Relaxed structures: P4/nmm Bi2OS2(001) on F-43m GaP(100)

2 cells of Bi2OS2(001) on 2 of GaP(100), with [1-10] along [001]; the film is strained by −2.7% and −2.7% in the plane and +2.8% along its normal. The learned potential PET-MAD placed the film on the substrate, for up to three pairs of terminations. DFT then relaxed up to 6 Å on each side of the interface, with the rest of the substrate held and the rest of the film rigid, and the same atoms of each slab alone.

The interface (16 Bi, 14 Ga, 8 O, 14 P and 16 S atoms), relaxed in r2SCAN+rVV10:
68
Lattice="3.8427 3.8427 0 -3.8427 3.8427 0 0 0 60.48" pbc="T T F"
Ga 1.922 1.923 7.593
P -1.916 3.591 7.723
P 1.925 4.096 7.723
Ga -3.838 3.842 9.17
Ga 0.003 3.841 9.171
P 0.007 1.92 10.555
P -0.002 5.763 10.554
Ga -1.92 1.922 11.902
Ga -1.917 5.763 11.91
P -1.921 3.843 13.263
P 1.921 3.843 13.263
Ga 0 0 14.622
Ga 0 3.843 14.622
P 0 1.921 15.98
P 0 5.764 15.98
Ga -1.921 1.921 17.339
Ga 1.921 1.921 17.339
P -1.921 3.843 18.698
P 1.921 3.843 18.698
Ga 0.005 3.844 20.042
Ga 3.838 3.844 20.066
P 0.012 1.942 21.413
P 0.012 5.746 21.413
Ga -1.907 2.018 22.776
Ga -1.907 5.671 22.777
P 1.932 3.845 24.062
P -2.27 3.844 24.204
Ga -0.172 3.845 25.012
S 0.252 2.188 26.745
Bi 2.596 3.848 26.661
S 0.249 5.506 26.742
Bi -1.528 3.849 28.254
S -3.567 3.855 29.997
S 0.102 3.855 30.154
Bi -1.743 1.933 31.626
Bi -1.743 5.776 31.626
O 0.178 1.934 32.918
O -1.744 3.855 32.916
O 2.099 3.855 32.916
O 0.178 5.776 32.918
Bi -3.664 3.854 34.208
Bi 0.178 3.854 34.208
S -1.745 1.933 35.621
S -1.745 5.776 35.621
Bi -1.742 1.932 38.136
Bi -1.742 5.775 38.136
S -3.661 3.852 38.626
S 0.181 3.852 38.626
S -1.741 1.931 41.509
S -1.741 5.774 41.509
Bi -3.663 3.853 41.999
Bi 0.179 3.853 41.999
S -3.666 3.854 44.515
S 0.177 3.854 44.515
Bi -1.743 1.933 45.928
Bi -1.743 5.776 45.928
O 0.178 1.934 47.22
O -1.744 3.855 47.218
O 2.099 3.855 47.218
O 0.178 5.776 47.22
Bi -3.664 3.854 48.511
Bi 0.178 3.854 48.511
S -1.749 1.929 49.908
S -1.749 5.772 49.908
Bi -1.746 1.941 52.409
Bi -1.746 5.783 52.409
S -3.66 3.862 52.901
S 0.182 3.862 52.901

The strained slab of P4/nmm Bi2OS2(001) alone (16 Bi, 8 O and 16 S atoms), relaxed in r2SCAN+rVV10:
40
Lattice="3.8427 3.8427 0 -3.8427 3.8427 0 0 0 40.32" pbc="T T F"
S -1.744 1.937 7.356
S -1.744 5.78 7.356
Bi -3.669 3.859 7.819
Bi 0.174 3.859 7.819
S -3.669 3.857 10.316
S 0.174 3.857 10.316
Bi -1.747 1.935 11.719
Bi -1.747 5.778 11.719
O 0.174 1.936 13.011
O -1.748 3.857 13.009
O 2.095 3.857 13.009
O 0.174 5.778 13.011
Bi -3.668 3.856 14.301
Bi 0.174 3.856 14.301
S -1.749 1.935 15.714
S -1.749 5.778 15.714
Bi -1.746 1.934 18.23
Bi -1.746 5.777 18.23
S -3.665 3.854 18.719
S 0.177 3.854 18.719
S -1.745 1.933 21.602
S -1.745 5.776 21.602
Bi -3.667 3.855 22.092
Bi 0.175 3.855 22.092
S -3.67 3.856 24.608
S 0.173 3.856 24.608
Bi -1.747 1.935 26.021
Bi -1.747 5.778 26.021
O 0.174 1.936 27.313
O -1.748 3.857 27.311
O 2.095 3.857 27.311
O 0.174 5.778 27.313
Bi -3.668 3.856 28.604
Bi 0.174 3.856 28.604
S -1.753 1.931 30.001
S -1.753 5.774 30.001
Bi -1.75 1.943 32.503
Bi -1.75 5.785 32.503
S -3.664 3.864 32.994
S 0.178 3.864 32.994

The interface (16 Bi, 14 Ga, 8 O, 14 P and 16 S atoms), relaxed in r2SCAN+rVV10:
68
Lattice="3.8427 3.8427 0 -3.8427 3.8427 0 0 0 61.44" pbc="T T F"
P -1.919 3.831 6.834
Ga -3.376 3.841 8.527
Ga -0.467 3.842 8.531
P 0.002 1.92 9.809
P 0 5.765 9.809
Ga 1.923 1.947 11.189
Ga 1.922 5.737 11.187
P -1.922 3.842 12.531
P 1.921 3.842 12.558
Ga 0 0 13.897
Ga 0 3.843 13.897
P 0 1.921 15.256
P 0 5.764 15.256
Ga -1.921 1.921 16.614
Ga 1.921 1.921 16.614
P -1.921 3.843 17.973
P 1.921 3.843 17.973
Ga 0 0 19.332
Ga 0 3.843 19.332
P -0.027 1.921 20.701
P 0.019 5.764 20.682
Ga -1.911 5.764 22
Ga 1.894 5.764 22.104
P 1.963 3.785 23.428
P -1.879 3.9 23.428
Ga 0.048 0.445 24.715
Ga 0.048 3.398 24.715
P -0.624 1.921 26.255
S 2.27 3.817 28.985
S -1.574 3.866 28.985
Bi 0.366 1.92 29.413
Bi 0.37 5.763 29.438
S 0.363 1.92 31.93
S 0.368 5.763 31.928
Bi -1.555 3.841 33.328
Bi 2.287 3.841 33.328
O -1.556 1.92 34.618
O -3.477 3.842 34.62
O 0.365 3.842 34.62
O -1.556 5.763 34.618
Bi 0.366 1.92 35.91
Bi 0.366 5.763 35.91
S -1.557 3.841 37.323
S 2.286 3.841 37.323
Bi -1.555 3.84 39.838
Bi 2.288 3.84 39.838
S 0.369 1.918 40.328
S 0.369 5.761 40.328
S -1.553 3.839 43.211
S 2.29 3.839 43.211
Bi 0.367 1.919 43.701
Bi 0.367 5.761 43.701
S 0.365 1.919 46.217
S 0.365 5.762 46.217
Bi -1.555 3.841 47.63
Bi 2.287 3.841 47.63
O -1.556 1.92 48.92
O -3.477 3.842 48.922
O 0.365 3.842 48.922
O -1.556 5.763 48.92
Bi 0.366 1.92 50.213
Bi 0.366 5.763 50.213
S -1.562 3.838 51.61
S 2.281 3.838 51.61
Bi -1.559 3.849 54.111
Bi 2.284 3.849 54.111
S 0.37 1.927 54.603
S 0.37 5.77 54.603
